Relaxed structures from a DFT study of these cases:
- Cl in place of one Ti atom 0.2 Å below the Si/Ti-terminated Ti5Si3(0001) surface
- Cl in place of one Ti atom 3.8 Å below the Si/Ti-terminated Ti5Si3(0001) surface
- Cl in place of one Ti atom 5.1 Å below the Si/Ti-terminated Ti5Si3(0001) surface

They can include metastable forms, forms that only their symmetry keeps from distorting, and reference structures, such as a clean host or a free molecule. Many lattices were held, and may come from another functional. Learned potentials proposed many of the starting structures, and made any amorphous part.

A slab (1 Cl, 18 Si and 27 Ti atoms), relaxed in rev-vdW-DF2 with the first 16 atoms held:
46
Lattice="7.4436 0 0 -3.7218 6.4463 0 0 0 26.3" pbc="T T F"
Si 2.915 0 5.5
Ti 5.585 0 5.5
Ti 0.929 1.609 5.5
Si -1.458 2.524 5.5
Si 2.264 3.922 5.5
Ti -2.793 4.837 5.5
Ti 3.722 2.149 6.776
Ti 0 4.298 6.776
Ti 1.858 0 8.052
Si 4.529 0 8.052
Ti -0.929 1.609 8.052
Si 1.458 2.524 8.052
Si -2.264 3.922 8.052
Ti 2.793 4.837 8.052
Ti 3.722 2.149 9.328
Ti 0 4.298 9.328
Si 2.92 0 10.589
Ti 5.598 0 10.623
Ti 0.922 1.6 10.602
Si -1.461 2.531 10.61
Si 2.261 3.916 10.61
Ti 4.644 4.846 10.602
Ti 3.722 2.141 11.878
Ti 0 4.305 11.878
Ti 1.834 0 13.104
Si 1.457 2.524 13.145
Si -2.265 3.922 13.145
Si 4.502 0 13.201
Ti 6.511 1.601 13.167
Ti 2.789 4.846 13.167
Ti 3.731 2.189 14.452
Ti 0.009 4.258 14.452
Si 2.936 0 15.585
Ti 5.646 0 15.659
Ti 0.897 1.592 15.657
Ti 4.619 4.854 15.657
Si 5.949 2.567 15.843
Si 2.227 3.879 15.843
Ti 3.678 1.955 17.137
Ti -0.044 4.491 17.137
Si 1.534 2.792 18.056
Si 5.256 3.654 18.057
Si 4.755 0 18.224
Ti -0.735 1.507 18.177
Ti 2.987 4.939 18.177
Cl 0.346 -0.001 19.744

A slab (1 Cl, 18 Si and 27 Ti atoms), relaxed in rev-vdW-DF2 with the first 16 atoms held:
46
Lattice="7.4436 0 0 -3.7218 6.4463 0 0 0 26.3" pbc="T T F"
Si 2.915 0 5.5
Ti 5.585 0 5.5
Ti 0.929 1.609 5.5
Si -1.458 2.524 5.5
Si 2.264 3.922 5.5
Ti -2.793 4.837 5.5
Ti 3.722 2.149 6.776
Ti 0 4.298 6.776
Ti 1.858 0 8.052
Si 4.529 0 8.052
Ti -0.929 1.609 8.052
Si 1.458 2.524 8.052
Si -2.264 3.922 8.052
Ti 2.793 4.837 8.052
Ti 3.722 2.149 9.328
Ti 0 4.298 9.328
Ti 5.598 0.002 10.606
Ti 0.924 1.598 10.605
Si -1.457 2.535 10.603
Si 2.255 3.917 10.604
Ti 4.643 4.847 10.605
Si -0.798 6.441 10.603
Ti 3.722 2.149 11.869
Ti 0 4.298 11.896
Ti 1.851 0.003 13.147
Ti 6.515 1.603 13.147
Si 1.451 2.536 13.146
Si -2.253 3.922 13.147
Ti 2.798 4.842 13.148
Si 0.8 6.437 13.148
Ti 3.721 2.15 14.426
Ti -0.001 4.298 14.544
Ti 5.651 0.024 15.606
Ti 0.916 1.542 15.603
Ti 4.596 4.884 15.604
Si 2.969 0.015 15.759
Si 5.945 2.567 15.759
Si 2.248 3.868 15.761
Ti 3.721 2.149 17.125
Si 1.318 2.809 17.942
Si -1.95 3.901 17.941
Si 0.625 6.183 17.942
Ti 1.737 0.122 18.095
Ti 6.467 1.449 18.095
Ti 2.953 4.878 18.099
Cl 7.44 0.002 19.873

A slab (1 Cl, 18 Si and 27 Ti atoms), relaxed in rev-vdW-DF2 with the first 16 atoms held:
46
Lattice="7.4436 0 0 -3.7218 6.4463 0 0 0 26.3" pbc="T T F"
Si 2.915 0 5.5
Ti 5.585 0 5.5
Ti 0.929 1.609 5.5
Si -1.458 2.524 5.5
Si 2.264 3.922 5.5
Ti -2.793 4.837 5.5
Ti 3.722 2.149 6.776
Ti 0 4.298 6.776
Ti 1.858 0 8.052
Si 4.529 0 8.052
Ti -0.929 1.609 8.052
Si 1.458 2.524 8.052
Si -2.264 3.922 8.052
Ti 2.793 4.837 8.052
Ti 3.722 2.149 9.328
Ti 0 4.298 9.328
Si 2.922 0.001 10.595
Ti 5.598 0.003 10.614
Ti 0.921 1.6 10.611
Si 5.979 2.535 10.62
Si 2.261 3.916 10.604
Ti -2.799 4.85 10.588
Ti 3.712 2.14 11.881
Ti 0.008 4.309 11.88
Ti 1.843 0.001 13.132
Si 5.174 3.918 13.097
Ti 2.793 4.854 13.149
Si 4.51 0.007 13.176
Ti -0.936 1.622 13.192
Si 1.465 2.539 13.161
Ti 3.746 2.168 14.488
Ti -0.03 4.278 14.46
Ti 0.869 1.537 15.601
Ti -2.758 4.819 15.572
Si 2.98 0.008 15.656
Ti 5.602 0.028 15.651
Si 2.259 3.917 15.663
Si -1.473 2.577 15.878
Ti 0.191 4.345 17.192
Ti 3.426 2.19 17.289
Si -2.105 6.357 17.746
Ti 3.008 5.127 17.921
Ti -0.458 1.676 18.099
Si -2.148 3.843 18.105
Si 4.813 0.241 18.175
Cl 1.689 3.205 19.026

A slab (1 Cl, 18 Si and 27 Ti atoms), relaxed in rev-vdW-DF2 with the first 16 atoms held:
46
Lattice="7.4436 0 0 -3.7218 6.4463 0 0 0 26.3" pbc="T T F"
Si 2.915 0 5.5
Ti 5.585 0 5.5
Ti 0.929 1.609 5.5
Si -1.458 2.524 5.5
Si 2.264 3.922 5.5
Ti -2.793 4.837 5.5
Ti 3.722 2.149 6.776
Ti 0 4.298 6.776
Ti 1.858 0 8.052
Si 4.529 0 8.052
Ti -0.929 1.609 8.052
Si 1.458 2.524 8.052
Si -2.264 3.922 8.052
Ti 2.793 4.837 8.052
Ti 3.722 2.149 9.328
Ti 0 4.298 9.328
Ti 5.6 0.002 10.605
Ti 0.924 1.596 10.605
Si -1.454 2.535 10.603
Si 2.254 3.92 10.603
Ti 4.642 4.849 10.605
Si -0.8 6.438 10.603
Ti 3.722 2.149 11.857
Ti 0 4.297 11.896
Ti 1.828 0.011 13.135
Ti 6.521 1.577 13.134
Ti 2.817 4.859 13.135
Si 1.441 2.566 13.169
Si -2.22 3.916 13.168
Si 0.779 6.411 13.168
Ti 3.722 2.149 14.359
Ti 0 4.298 14.654
Si 2.919 0.077 15.584
Si 5.919 2.489 15.585
Si 2.329 3.88 15.585
Ti 0.92 1.647 15.664
Ti -2.754 4.826 15.663
Ti 1.836 6.418 15.663
Ti 3.722 2.149 17.1
Ti -0.942 2.75 18.028
Ti 1.814 4.259 18.029
Ti -0.872 5.89 18.028
Si 5.284 0.438 18.189
Si 1.46 1.655 18.189
Si 4.424 4.357 18.188
Cl -0.002 4.301 19.748

A slab (1 Cl, 18 Si and 27 Ti atoms), relaxed in rev-vdW-DF2 with the first 16 atoms held:
46
Lattice="7.4436 0 0 -3.7218 6.4463 0 0 0 26.3" pbc="T T F"
Si 2.915 0 5.5
Ti 5.585 0 5.5
Ti 0.929 1.609 5.5
Si -1.458 2.524 5.5
Si 2.264 3.922 5.5
Ti -2.793 4.837 5.5
Ti 3.722 2.149 6.776
Ti 0 4.298 6.776
Ti 1.858 0 8.052
Si 4.529 0 8.052
Ti -0.929 1.609 8.052
Si 1.458 2.524 8.052
Si -2.264 3.922 8.052
Ti 2.793 4.837 8.052
Ti 3.722 2.149 9.328
Ti 0 4.298 9.328
Ti 0.912 1.58 10.545
Ti 5.594 0.017 10.632
Si -1.443 2.566 10.614
Si 2.213 3.915 10.648
Ti 4.605 4.857 10.559
Si -0.808 6.42 10.587
Ti 3.777 2.114 11.822
Ti -0.051 4.343 12.062
Si 1.566 2.494 12.909
Ti 1.745 0.034 13.088
Si 5.01 3.997 13.062
Ti 6.45 1.66 13.188
Ti 2.723 4.9 13.177
Si 4.453 0.039 13.267
Ti 3.655 2.24 14.418
Cl -0.072 3.602 14.458
Si 2.896 0.056 15.562
Ti 0.876 1.659 15.631
Ti 4.561 4.952 15.637
Ti 5.622 0.035 15.755
Si 2.308 3.943 15.778
Si 5.67 2.537 15.907
Ti -0.087 4.371 16.919
Ti 3.544 2.067 17.221
Ti 1.662 0.016 17.928
Ti 6.384 1.589 18.103
Ti 2.71 4.813 18.14
Si 1.273 2.557 18.21
Si 5.11 3.924 18.157
Si 0.727 6.389 18.322

A slab (1 Cl, 18 Si and 27 Ti atoms), relaxed in rev-vdW-DF2 with the first 16 atoms held:
46
Lattice="7.4436 0 0 -3.7218 6.4463 0 0 0 26.3" pbc="T T F"
Si 2.915 0 5.5
Ti 5.585 0 5.5
Ti 0.929 1.609 5.5
Si -1.458 2.524 5.5
Si 2.264 3.922 5.5
Ti -2.793 4.837 5.5
Ti 3.722 2.149 6.776
Ti 0 4.298 6.776
Ti 1.858 0 8.052
Si 4.529 0 8.052
Ti -0.929 1.609 8.052
Si 1.458 2.524 8.052
Si -2.264 3.922 8.052
Ti 2.793 4.837 8.052
Ti 3.722 2.149 9.328
Ti 0 4.298 9.328
Ti 0.945 1.649 10.529
Ti 4.667 4.797 10.529
Si 2.961 0 10.579
Ti 5.563 0 10.616
Si 5.96 2.54 10.609
Si 2.238 3.907 10.609
Ti 3.707 2.17 11.919
Ti -0.015 4.277 11.919
Cl 0.111 0 12.045
Si 4.411 0 13.203
Ti 6.414 1.655 13.329
Si 1.431 2.527 13.277
Si 5.153 3.92 13.278
Ti 2.692 4.792 13.33
Ti 3.644 2.112 14.53
Ti -0.077 4.334 14.53
Ti 5.526 0 15.752
Ti 0.824 1.571 15.843
Si 5.886 2.557 15.8
Si 2.164 3.889 15.801
Ti 4.545 4.875 15.843
Si 2.889 0 15.896
Ti 3.646 2.195 17.271
Ti -0.077 4.251 17.271
Ti 6.426 1.612 18.184
Ti 2.704 4.833 18.185
Ti 1.824 0 18.258
Si 4.469 0 18.32
Si 1.361 2.48 18.422
Si 5.083 3.967 18.423
